Relaxed structures: P21 HfZrO4(10-2) [ferroelectric hafnia (210)] on P3121 GeO2(10-10)

1 cell of HfZrO4(10-2) on 2 of GeO2(10-10), with [010] along [1-210]; the film is strained by −0.5% and −2.6% in the plane and +1.4% along its normal. The learned potential PET-MAD placed the film on the substrate, for up to three pairs of terminations. DFT then relaxed up to 6 Å on each side of the interface, with the rest of the substrate held and the rest of the film rigid, and the same atoms of each slab alone.

The strained slab of P21 HfZrO4(10-2) [ferroelectric hafnia (210)] alone (16 Hf, 64 O and 16 Zr atoms), relaxed in r2SCAN+rVV10:
96
Lattice="4.9275 0 0 0 11.3015 0 0 0 32" pbc="T T F"
O 1.331 0.787 6.826
O 1.574 6.291 6.781
Zr 0.585 7.857 7.427
Hf 2.473 2.126 7.647
O 1.795 9.433 7.618
O 1.329 3.729 7.802
O 4.268 9.579 7.799
O 3.801 3.783 7.905
Zr 2.639 5.401 8.244
O 3.797 7.121 8.208
Hf 0.587 11.031 8.357
O 3.85 1.007 8.573
Hf 3.02 8.907 9.249
O 1.333 7.545 9.295
O 1.416 1.607 9.358
Zr 0.248 3.462 9.525
O 1.575 5.046 9.978
O 1.742 10.386 10.065
O 4.04 5.164 10.169
O 4.226 10.453 10.268
Zr 2.989 0.776 10.615
O 3.545 2.714 10.59
Hf 0.41 6.62 10.916
O 3.638 7.805 10.891
O 1.063 3.259 11.651
Hf 2.851 4.366 11.694
O 1.126 8.299 12.004
Zr 0.472 10.198 11.97
O 1.683 0.608 12.272
O 4.145 0.697 12.462
O 1.681 5.908 12.47
O 4.15 5.991 12.624
O 3.56 9.601 12.903
Zr 2.919 7.684 12.955
Hf 0.454 2.195 13.247
O 3.573 3.299 13.246
O 1.111 10.161 14.047
Hf 2.92 11.266 14.045
Zr 0.456 5.774 14.338
O 1.095 3.86 14.391
O 1.685 7.468 14.667
O 1.681 1.462 14.828
O 4.145 7.552 14.82
O 4.15 1.545 14.982
Zr 2.919 3.238 15.314
O 3.56 5.154 15.262
Hf 0.454 9.05 15.606
O 3.573 10.155 15.605
O 1.111 5.715 16.405
Hf 2.92 6.82 16.404
Zr 0.456 1.328 16.696
O 1.095 10.716 16.749
O 1.685 3.022 17.026
O 4.145 3.106 17.179
O 1.681 8.318 17.187
O 4.15 8.4 17.341
O 3.56 0.708 17.62
Zr 2.919 10.093 17.672
Hf 0.454 4.604 17.964
O 3.573 5.708 17.963
O 1.111 1.269 18.764
Hf 2.92 2.374 18.762
O 1.095 6.269 19.108
Zr 0.456 8.183 19.055
O 1.685 9.878 19.384
O 1.681 3.871 19.546
O 4.145 9.961 19.538
O 4.15 3.954 19.7
Zr 2.934 5.668 20.032
O 3.593 7.567 20.009
Hf 0.388 0.2 20.309
O 3.539 1.312 20.364
O 1.177 8.06 21.12
Hf 2.872 9.249 21.085
O 1.095 1.855 21.413
Zr 0.521 3.783 21.376
O 1.757 5.407 21.733
O 1.579 10.708 21.84
O 4.199 5.47 21.935
O 4.041 10.814 22.037
Zr 2.716 1.102 22.481
O 3.877 2.955 22.649
O 3.794 8.313 22.702
Hf 0.553 6.953 22.752
O 1.383 3.563 23.437
Hf 3.044 4.834 23.646
O 1.325 8.745 23.804
Zr 0.185 10.474 23.765
O 1.341 0.787 24.114
O 3.799 0.837 24.209
O 1.803 6.293 24.207
Hf 0.013 2.445 24.36
O 4.255 6.427 24.381
Zr 3.052 8.014 24.561
O 3.786 3.778 25.183
O 4.024 9.577 25.229

The interface (30 Ge, 16 Hf, 124 O and 16 Zr atoms), relaxed in r2SCAN+rVV10:
186
Lattice="4.9275 0 0 0 11.3015 0 0 0 53.76" pbc="T T F"
O 1.282 1.756 6.857
O 1.282 7.407 6.857
O 1.879 4.441 7.262
O 1.879 10.092 7.262
Ge 1.12 0.377 7.738
Ge 1.12 6.028 7.738
Ge 3.36 4.082 7.999
Ge 3.36 9.733 7.999
O 4.401 5.41 8.111
O 4.401 11.06 8.111
O 3.791 2.586 8.691
O 3.791 8.236 8.691
O 1.827 0.457 9.415
O 1.827 6.108 9.415
Ge 2.71 1.862 9.909
Ge 2.71 7.513 9.909
O 1.727 3.269 10.274
O 1.727 8.92 10.274
O 3.753 1.383 11.219
O 3.753 7.033 11.219
O 4.374 4.265 11.576
O 4.374 9.915 11.576
Ge 1.099 3.767 11.824
Ge 1.099 9.418 11.824
Ge 3.564 0 12.274
Ge 3.564 5.651 12.274
O 1.905 5.162 12.509
O 1.905 10.813 12.509
O 1.296 2.372 12.86
O 1.296 8.023 12.86
O 4.19 0.488 13.828
O 4.19 6.139 13.828
Ge 0.264 1.884 14.18
Ge 0.264 7.534 14.18
O 4.19 3.279 14.531
O 4.19 8.93 14.531
O 1.296 1.395 15.499
O 1.296 7.046 15.499
O 1.905 4.255 15.851
O 1.905 9.906 15.851
Ge 3.564 3.767 16.085
Ge 3.564 9.418 16.085
Ge 1.1 0 16.542
Ge 1.1 5.651 16.542
O 4.369 5.162 16.776
O 4.369 10.813 16.776
O 3.76 2.372 17.128
O 3.76 8.023 17.128
O 1.726 0.488 18.095
O 1.726 6.139 18.095
Ge 2.727 1.884 18.447
Ge 2.727 7.534 18.447
O 1.726 3.279 18.799
O 1.726 8.93 18.799
O 3.76 1.395 19.766
O 3.76 7.046 19.766
O 4.369 4.255 20.118
O 4.369 9.906 20.118
Ge 1.1 3.767 20.352
Ge 1.1 9.418 20.352
Ge 3.564 0 20.809
Ge 3.564 5.651 20.809
O 1.905 5.162 21.043
O 1.905 10.813 21.043
O 1.296 2.372 21.395
O 1.296 8.023 21.395
O 4.188 0.496 22.359
O 4.194 6.144 22.355
Ge 0.236 1.913 22.693
Ge 0.267 7.531 22.725
O 4.187 3.33 22.989
O 4.16 8.903 23.071
O 1.255 1.456 24.029
O 1.204 7.074 24.121
O 1.854 9.995 24.201
O 1.951 4.329 24.308
Ge 3.58 3.768 24.567
Ge 3.476 9.475 24.56
Ge 1.047 0.021 25.002
Ge 1.114 5.624 25.127
O 4.395 5.103 25.342
O 4.329 10.83 25.276
O 3.796 2.271 25.468
O 3.419 8.221 25.763
O 1.773 0.417 26.545
O 1.718 6.17 26.674
Ge 2.708 1.876 26.781
Ge 2.214 7.828 26.957
O 1.773 3.321 27.054
O 0.877 8.907 27.191
O 3.493 1.869 28.367
O 3.107 7.872 28.487
Hf 4.77 9.192 28.872
Zr 2.316 3.75 28.962
O 3.611 5.264 29.327
O 3.469 10.604 29.47
O 1.161 5.314 29.558
O 0.984 10.808 29.551
O 0.71 2.832 29.845
Zr 4.661 1.036 29.951
O 0.655 7.964 30.132
Hf 2.44 6.742 30.207
O 3.183 3.224 30.883
Hf 4.824 4.558 30.939
O 3.101 8.48 31.208
Zr 2.289 10.395 31.193
O 3.536 0.743 31.621
O 1.071 0.864 31.801
O 3.617 6.026 31.822
O 1.165 6.221 31.93
O 0.527 9.742 32.188
Zr 4.83 7.842 32.274
Hf 2.338 2.341 32.543
O 0.605 3.499 32.546
O 2.993 10.288 33.319
Hf 4.799 0.094 33.351
Zr 2.36 5.917 33.642
O 3.017 4.001 33.661
O 3.587 7.627 33.956
O 3.584 1.615 34.124
O 1.121 7.705 34.116
O 1.126 1.698 34.279
Zr 4.823 3.391 34.61
O 0.537 5.307 34.558
Hf 2.358 9.203 34.902
O 0.55 10.308 34.901
O 3.015 5.868 35.702
Hf 4.823 6.973 35.7
Zr 2.36 1.481 35.992
O 2.999 10.868 36.045
O 3.589 3.175 36.322
O 1.121 3.259 36.475
O 3.584 8.47 36.483
O 1.126 8.553 36.637
O 0.537 0.861 36.916
Zr 4.823 10.246 36.968
Hf 2.358 4.757 37.26
O 0.55 5.861 37.259
O 3.015 1.422 38.06
Hf 4.823 2.527 38.058
O 2.999 6.422 38.404
Zr 2.36 8.336 38.351
O 3.589 10.03 38.681
O 3.584 4.024 38.842
O 1.121 10.114 38.834
O 1.126 4.107 38.996
Zr 4.823 5.8 39.327
O 0.537 7.716 39.275
Hf 2.358 0.31 39.619
O 0.55 1.415 39.618
O 3.015 8.277 40.419
Hf 4.823 9.382 40.417
Zr 2.36 3.89 40.71
O 2.999 1.976 40.763
O 3.589 5.584 41.039
O 1.121 5.668 41.192
O 3.584 10.88 41.2
O 1.126 10.962 41.354
Zr 4.838 1.375 41.687
O 0.57 3.274 41.664
Hf 2.292 7.209 41.964
O 0.516 8.32 42.019
Hf 4.776 4.956 42.74
O 3.081 3.767 42.775
Zr 2.425 10.791 43.031
O 2.999 8.863 43.068
O 3.661 1.114 43.388
O 3.482 6.415 43.495
O 1.175 1.177 43.589
O 1.017 6.521 43.692
Zr 4.62 8.11 44.135
O 0.854 9.963 44.304
Hf 2.458 2.66 44.406
O 0.77 4.02 44.357
O 3.287 10.572 45.092
Hf 0.021 0.54 45.3
Zr 2.089 6.18 45.42
O 3.229 4.452 45.459
O 3.245 7.796 45.769
O 3.707 2 45.861
O 0.775 7.845 45.864
O 1.232 2.134 46.036
Hf 1.917 9.453 46.015
Zr 0.028 3.721 46.215
O 0.763 10.786 46.838
O 1 5.283 46.884
